Relaxed surfaces of Co4Ga3Ge (Im-3m)

Miller indices refer to the conventional cell with roughly a = 5.7 Å. A slab's termination, or an adsorbate's site, needn't be the most stable one. Unless it was free, the lattice is the bulk crystal's, which may come from another functional.

A (211) slab (40 Co, 30 Ga and 10 Ge atoms), relaxed in r2SCAN with the first 24 atoms held:
80
Lattice="8.1826 0 0 0 9.9117 0 0 0 25.5642" pbc="T T F"
Co 0 0.458 11.628
Co 4.091 0.458 11.628
Ga 0 2.936 11.628
Ge 4.091 2.936 11.628
Co 0 5.414 11.628
Co 4.091 5.414 11.628
Ga 0 7.891 11.628
Ge 4.091 7.891 11.628
Ga 2.046 1.247 12.782
Ga 6.137 1.247 12.782
Co 2.046 3.725 12.782
Co 6.137 3.725 12.782
Ga 2.046 6.203 12.782
Ga 6.137 6.203 12.782
Co 2.046 8.681 12.782
Co 6.137 8.681 12.782
Co 0 2.036 13.937
Co 4.091 2.036 13.937
Ge 0 4.514 13.937
Ga 4.091 4.514 13.937
Co 0 6.992 13.937
Co 4.091 6.992 13.937
Ge 0 9.47 13.937
Ga 4.091 9.47 13.937
Ga 0 4.484 6.933
Ga 0 9.44 6.933
Co 0 1.992 7.19
Co 0 6.947 7.19
Ga 2.124 3.087 8.011
Ga 6.058 3.087 8.011
Ga 2.124 8.043 8.011
Ga 6.058 8.043 8.011
Co 1.888 0.609 8.226
Co 6.295 0.609 8.226
Co 1.888 5.565 8.226
Co 6.295 5.565 8.226
Ga 4.091 1.293 9.045
Ga 4.091 6.249 9.045
Co 4.091 3.79 9.309
Co 4.091 8.746 9.309
Ge 0 1.358 9.436
Co 0 3.821 9.398
Ge 0 6.313 9.436
Co 0 8.777 9.398
Ga 2.078 4.612 10.447
Ga 6.104 4.612 10.447
Ga 2.078 9.568 10.447
Ga 6.104 9.568 10.447
Co 2.096 2.142 10.492
Co 6.086 2.142 10.492
Co 2.096 7.098 10.492
Co 6.086 7.098 10.492
Co 2.068 0.359 15.07
Co 6.115 0.359 15.07
Ga 2.077 2.847 15.094
Ga 6.105 2.847 15.094
Co 2.068 5.315 15.07
Co 6.115 5.315 15.07
Ga 2.077 7.803 15.094
Ga 6.105 7.803 15.094
Ga 0 1.144 16.214
Co 0 3.631 16.156
Ga 0 6.1 16.214
Co 0 8.587 16.156
Co 4.091 3.656 16.285
Co 4.091 8.612 16.285
Ge 4.091 1.191 16.424
Ge 4.091 6.147 16.424
Co 1.999 1.942 17.329
Co 6.183 1.942 17.329
Co 1.999 6.897 17.329
Co 6.183 6.897 17.329
Ga 2.089 4.413 17.503
Ga 6.093 4.413 17.503
Ga 2.089 9.369 17.503
Ga 6.093 9.369 17.503
Co 0 0.267 18.447
Co 0 5.223 18.447
Ge 0 2.751 18.583
Ge 0 7.707 18.583
